Relaxed structures: P63/mmc Mg(10-10) on P63/mmc TiSe(10-10)

10 cells of Mg(10-10) on 7 of TiSe(10-10), with [1-21-3] along [1-211]; the film is strained by +1.2% and −3.0% in the plane and +0.8% along its normal. The learned potential PET-MAD placed the film on the substrate, for up to three pairs of terminations. DFT then relaxed up to 6 Å on each side of the interface, with the rest of the substrate held and the rest of the film rigid, and the same atoms of each slab alone.

The interface (Mg100Se56Ti56), relaxed in r2SCAN+rVV10:
212
Lattice="-10.2441 6.7532 0 -3.4147 -13.5063 0 0 0 38.4" pbc="T T F"
Se -3.416 -11.819 7.06
Se -10.245 -5.066 7.06
Se -6.831 -5.066 7.06
Se -3.416 -5.066 7.06
Se -10.245 1.687 7.06
Se -6.831 1.687 7.06
Se -3.416 1.687 7.06
Ti -5.123 -10.328 8.339
Ti -11.954 -6.558 8.341
Ti -8.539 -6.558 8.341
Ti -5.125 -6.558 8.341
Ti -1.71 -6.558 8.341
Ti -11.953 -3.575 8.339
Ti -8.538 -3.575 8.339
Ti -5.123 -3.575 8.339
Ti -1.708 -3.575 8.339
Ti -8.539 0.195 8.341
Ti -5.125 0.195 8.341
Ti -1.71 0.195 8.341
Ti -8.538 3.178 8.339
Ti -5.123 3.178 8.339
Se -10.245 -8.441 8.925
Se -6.83 -8.441 8.925
Se -3.416 -8.441 8.925
Se -10.245 -1.688 8.925
Se -6.83 -1.688 8.925
Se -3.416 -1.688 8.925
Se -10.245 5.065 8.925
Se -5.126 -11.816 10.25
Se -11.956 -5.063 10.25
Se -8.541 -5.063 10.25
Se -5.126 -5.063 10.25
Se -1.712 -5.063 10.25
Se -8.541 1.69 10.25
Se -5.126 1.69 10.25
Ti -6.833 -10.089 11.046
Ti -3.418 -10.089 11.046
Ti -10.247 -6.796 11.043
Ti -6.833 -6.796 11.043
Ti -3.418 -6.796 11.043
Ti -10.247 -3.335 11.046
Ti -6.833 -3.335 11.046
Ti -3.418 -3.335 11.046
Ti -10.247 -0.042 11.043
Ti -6.833 -0.042 11.043
Ti -3.418 -0.042 11.043
Ti -10.247 3.418 11.046
Ti -6.833 3.418 11.046
Ti -10.247 6.711 11.043
Se -8.539 -8.439 12.053
Se -5.124 -8.439 12.053
Se -11.953 -1.686 12.053
Se -8.539 -1.686 12.053
Se -5.124 -1.686 12.053
Se -1.709 -1.686 12.053
Se -8.539 5.067 12.053
Se -3.416 -11.815 13.081
Se -10.247 -5.068 13.082
Se -6.835 -5.074 13.09
Se -3.442 -5.049 13.076
Se -10.246 1.689 13.059
Se -6.806 1.673 13.076
Se -3.415 1.698 13.09
Ti -1.745 -6.739 13.995
Ti -8.502 3.363 13.995
Ti -5.117 -10.149 14.057
Ti -8.543 -6.734 14.057
Ti -5.185 -3.376 14.072
Ti -5.062 0.001 14.074
Ti -11.974 -6.743 14.151
Ti -5.11 -6.715 14.239
Ti -11.933 -3.386 14.152
Ti -8.505 -3.418 14.201
Ti -1.703 -3.439 14.195
Ti -1.746 0.042 14.199
Ti -8.544 0.063 14.194
Ti -5.14 3.339 14.241
Se -3.409 -8.467 14.964
Se -10.254 -8.413 14.965
Se -6.83 -8.441 15.024
Se -3.402 -1.733 14.986
Se -10.241 -1.645 14.975
Se -6.846 -1.643 14.987
Se -10.252 5.025 14.975
Se -11.953 -5.065 16.047
Se -1.733 -5.223 16.054
Se -5.118 -4.917 16.14
Se -5.13 1.542 16.142
Se -8.514 1.846 16.054
Se -5.064 -11.724 16.156
Se -8.599 -5.161 16.158
Ti -3.665 -6.812 16.826
Ti -6.985 -3.332 16.792
Ti -3.266 -0.045 16.792
Ti -6.582 3.437 16.825
Ti -3.15 -10.033 16.949
Ti -13.49 -6.847 16.881
Ti -10.413 -3.284 16.877
Ti -9.981 0.018 16.895
Ti -10.513 3.36 16.893
Ti -7.097 -10.088 16.965
Ti -10.515 -6.849 16.955
Ti -6.562 -6.795 16.965
Ti -3.176 -3.358 16.965
Ti -7.07 -0.018 16.967
Se -5.124 -1.69 17.826
Se -5.082 -8.688 17.981
Se -8.579 -8.196 17.979
Se -11.933 -1.389 18.01
Se -8.559 4.763 18.013
Se -8.608 -1.801 18.061
Se -1.64 -1.573 18.062
Mg -1.495 -5.487 19.167
Mg -11.956 -5.06 19.211
Mg -8.758 2.115 19.166
Mg -9.177 -3.96 19.604
Mg -1.08 0.598 19.597
Mg -4.185 -6.914 19.772
Mg -6.074 3.551 19.776
Mg -6.519 -2.396 19.88
Mg -3.736 -0.968 19.879
Mg -6.834 -8.436 19.96
Mg -6.68 -5.373 20.395
Mg -3.576 2.008 20.395
Mg -4.238 -10.067 20.513
Mg -9.433 -6.803 20.51
Mg -3.885 -4.046 20.502
Mg -1.168 -2.714 20.523
Mg -9.088 -0.654 20.521
Mg -6.371 0.682 20.502
Mg -11.757 -2.12 20.555
Mg -8.746 5.513 20.552
Mg -10.251 1.694 22.206
Mg -2.658 -6.416 22.306
Mg -13.3 -5.695 22.312
Mg -10.618 -4.419 22.312
Mg -7.601 3.053 22.305
Mg -8.241 -9.136 22.437
Mg -5.432 -7.732 22.437
Mg -7.923 -3.047 22.391
Mg -5.128 -1.681 22.437
Mg -2.334 -0.315 22.39
Mg -5.291 -4.724 23.248
Mg -4.967 1.361 23.248
Mg -5.632 -10.8 23.253
Mg -2.894 -9.451 23.316
Mg -10.779 -7.417 23.314
Mg -8.041 -6.069 23.252
Mg -2.546 -3.384 23.291
Mg -10.424 -1.342 23.301
Mg -7.711 0.022 23.29
Mg -10.078 4.733 23.3
Mg -6.836 -8.434 25.12
Mg -4.104 -7.083 25.12
Mg -11.958 -5.058 25.12
Mg -9.226 -3.707 25.12
Mg -6.495 -2.356 25.12
Mg -3.763 -1.006 25.12
Mg -1.031 0.345 25.12
Mg -11.617 1.02 25.12
Mg -8.885 2.371 25.12
Mg -6.153 3.722 25.12
Mg -4.275 -10.123 26.068
Mg -9.397 -6.746 26.068
Mg -6.665 -5.395 26.068
Mg -3.934 -4.045 26.068
Mg -1.202 -2.694 26.068
Mg -11.787 -2.019 26.068
Mg -9.056 -0.668 26.068
Mg -6.324 0.682 26.068
Mg -3.592 2.033 26.068
Mg -8.714 5.41 26.068
Mg -8.203 -9.11 27.895
Mg -5.472 -7.759 27.895
Mg -2.74 -6.409 27.895
Mg -13.325 -5.733 27.895
Mg -10.594 -4.383 27.895
Mg -7.862 -3.032 27.895
Mg -5.13 -1.682 27.895
Mg -2.398 -0.331 27.895
Mg -10.252 1.695 27.895
Mg -7.52 3.046 27.895
Mg -5.642 -10.8 28.796
Mg -2.91 -9.45 28.796
Mg -10.764 -7.424 28.796
Mg -8.032 -6.073 28.796
Mg -5.301 -4.722 28.796
Mg -2.569 -3.372 28.796
Mg -10.423 -1.346 28.796
Mg -7.691 0.005 28.796
Mg -4.959 1.355 28.796
Mg -10.081 4.732 28.796
Mg -6.837 -8.44 30.705
Mg -4.106 -7.089 30.705
Mg -11.959 -5.063 30.705
Mg -9.228 -3.713 30.705
Mg -6.496 -2.362 30.705
Mg -3.764 -1.011 30.705
Mg -1.032 0.339 30.705
Mg -11.618 1.015 30.705
Mg -8.886 2.365 30.705
Mg -6.154 3.716 30.705
Mg -4.275 -10.127 31.506
Mg -9.397 -6.751 31.506
Mg -6.666 -5.4 31.506
Mg -3.934 -4.049 31.506
Mg -1.202 -2.699 31.506
Mg -11.788 -2.023 31.506
Mg -9.056 -0.673 31.506
Mg -6.324 0.678 31.506
Mg -3.592 2.028 31.506
Mg -8.714 5.405 31.506

The strained slab of P63/mmc Mg(10-10) alone (Mg100), relaxed in r2SCAN+rVV10:
100
Lattice="-10.2441 6.7532 0 -3.4147 -13.5063 0 0 0 25.6" pbc="T T F"
Mg -6.836 -8.435 6.892
Mg -4.104 -7.083 6.887
Mg -11.959 -5.058 6.891
Mg -9.226 -3.707 6.891
Mg -6.495 -2.359 6.891
Mg -3.763 -1.007 6.893
Mg -1.032 0.345 6.892
Mg -11.617 1.019 6.893
Mg -8.885 2.37 6.892
Mg -6.154 3.721 6.893
Mg -4.277 -10.123 7.686
Mg -9.398 -6.747 7.688
Mg -6.666 -5.398 7.687
Mg -3.934 -4.048 7.689
Mg -1.201 -2.697 7.689
Mg -11.788 -2.021 7.687
Mg -9.056 -0.67 7.687
Mg -6.324 0.68 7.685
Mg -3.594 2.031 7.686
Mg -8.714 5.409 7.688
Mg -8.202 -9.107 9.603
Mg -5.468 -7.755 9.599
Mg -2.742 -6.41 9.605
Mg -13.325 -5.73 9.6
Mg -10.593 -4.382 9.6
Mg -7.862 -3.03 9.602
Mg -5.131 -1.68 9.601
Mg -2.398 -0.329 9.602
Mg -10.253 1.695 9.602
Mg -7.521 3.047 9.602
Mg -5.643 -10.793 10.498
Mg -2.91 -9.446 10.5
Mg -10.764 -7.419 10.498
Mg -8.033 -6.067 10.496
Mg -5.302 -4.715 10.499
Mg -2.568 -3.368 10.497
Mg -10.424 -1.342 10.498
Mg -7.693 0.01 10.498
Mg -4.96 1.359 10.495
Mg -10.082 4.738 10.497
Mg -6.84 -8.433 12.327
Mg -4.109 -7.082 12.327
Mg -11.962 -5.056 12.327
Mg -9.231 -3.705 12.327
Mg -6.499 -2.355 12.327
Mg -3.767 -1.004 12.327
Mg -1.035 0.346 12.327
Mg -11.621 1.022 12.327
Mg -8.889 2.372 12.327
Mg -6.157 3.723 12.327
Mg -4.279 -10.121 13.275
Mg -9.402 -6.745 13.275
Mg -6.67 -5.394 13.275
Mg -3.938 -4.043 13.275
Mg -1.206 -2.693 13.275
Mg -11.792 -2.017 13.275
Mg -9.06 -0.667 13.275
Mg -6.328 0.684 13.275
Mg -3.596 2.034 13.275
Mg -8.718 5.411 13.275
Mg -8.208 -9.108 15.102
Mg -5.476 -7.758 15.102
Mg -2.744 -6.407 15.102
Mg -13.33 -5.732 15.102
Mg -10.598 -4.381 15.102
Mg -7.866 -3.031 15.102
Mg -5.134 -1.68 15.102
Mg -2.403 -0.329 15.102
Mg -10.256 1.697 15.102
Mg -7.525 3.047 15.102
Mg -5.646 -10.799 16.003
Mg -2.915 -9.448 16.003
Mg -10.768 -7.422 16.003
Mg -8.037 -6.071 16.003
Mg -5.305 -4.721 16.003
Mg -2.573 -3.37 16.003
Mg -10.427 -1.344 16.003
Mg -7.695 0.006 16.003
Mg -4.963 1.357 16.003
Mg -10.085 4.734 16.003
Mg -6.842 -8.438 17.912
Mg -4.11 -7.088 17.912
Mg -11.964 -5.062 17.912
Mg -9.232 -3.711 17.912
Mg -6.5 -2.361 17.912
Mg -3.768 -1.01 17.912
Mg -1.037 0.341 17.912
Mg -11.622 1.016 17.912
Mg -8.89 2.367 17.912
Mg -6.159 3.717 17.912
Mg -4.28 -10.126 18.713
Mg -9.402 -6.749 18.713
Mg -6.67 -5.398 18.713
Mg -3.938 -4.048 18.713
Mg -1.206 -2.697 18.713
Mg -11.792 -2.022 18.713
Mg -9.06 -0.671 18.713
Mg -6.328 0.679 18.713
Mg -3.597 2.03 18.713
Mg -8.719 5.406 18.713
